Relaxed crystal structures

Cs2TlBiBr6 (Fm-3m), relaxed in r2SCAN:
{"group": "Fm-3m", "cell": {"a": 11.946}, "sites": [["Cs", "8c", 0.25, 0.25, 0.25], ["Tl", "4a", 0, 0, 0], ["Bi", "4b", 0.5, 0.5, 0.5], ["Br", "24e", 0.2614, 0, 0]]}

Cs2BiInBr6 (Fm-3m), relaxed in r2SCAN:
{"group": "Fm-3m", "cell": {"a": 11.808}, "sites": [["Cs", "8c", 0.25, 0.25, 0.25], ["In", "4a", 0, 0, 0], ["Bi", "4b", 0.5, 0.5, 0.5], ["Br", "24e", 0.2574, 0, 0]]}

Cs2BiInBr6 (I4/m), relaxed in r2SCAN:
{"group": "I4/m", "cell": {"a": 8.255, "c": 11.997}, "sites": [["Cs", "4d", 0, 0.5, 0.25], ["In", "2a", 0, 0, 0], ["Bi", "2b", 0, 0, 0.5], ["Br", "4e", 0, 0, 0.2598], ["Br", "8h", 0.2056, 0.3154, 0]]}

Cs2TlPBr6 (Fm-3m), relaxed in r2SCAN:
{"group": "Fm-3m", "cell": {"a": 11.35}, "sites": [["Cs", "8c", 0.25, 0.25, 0.25], ["Tl", "4a", 0, 0, 0], ["P", "4b", 0.5, 0.5, 0.5], ["Br", "24e", 0.2726, 0, 0]]}

Rb2TlPBr6 (Fm-3m), relaxed in r2SCAN:
{"group": "Fm-3m", "cell": {"a": 11.269}, "sites": [["Rb", "8c", 0.25, 0.25, 0.25], ["Tl", "4a", 0, 0, 0], ["P", "4b", 0.5, 0.5, 0.5], ["Br", "24e", 0.2716, 0, 0]]}

Cs2TlAsBr6 (Fm-3m), relaxed in r2SCAN:
{"group": "Fm-3m", "cell": {"a": 11.503}, "sites": [["Cs", "8c", 0.25, 0.25, 0.25], ["Tl", "4a", 0, 0, 0], ["As", "4b", 0.5, 0.5, 0.5], ["Br", "24e", 0.2692, 0, 0]]}

Cs2BiGaBr6 (Fm-3m), relaxed in r2SCAN:
{"group": "Fm-3m", "cell": {"a": 11.551}, "sites": [["Cs", "8c", 0.25, 0.25, 0.25], ["Ga", "4a", 0, 0, 0], ["Bi", "4b", 0.5, 0.5, 0.5], ["Br", "24e", 0.2522, 0, 0]]}
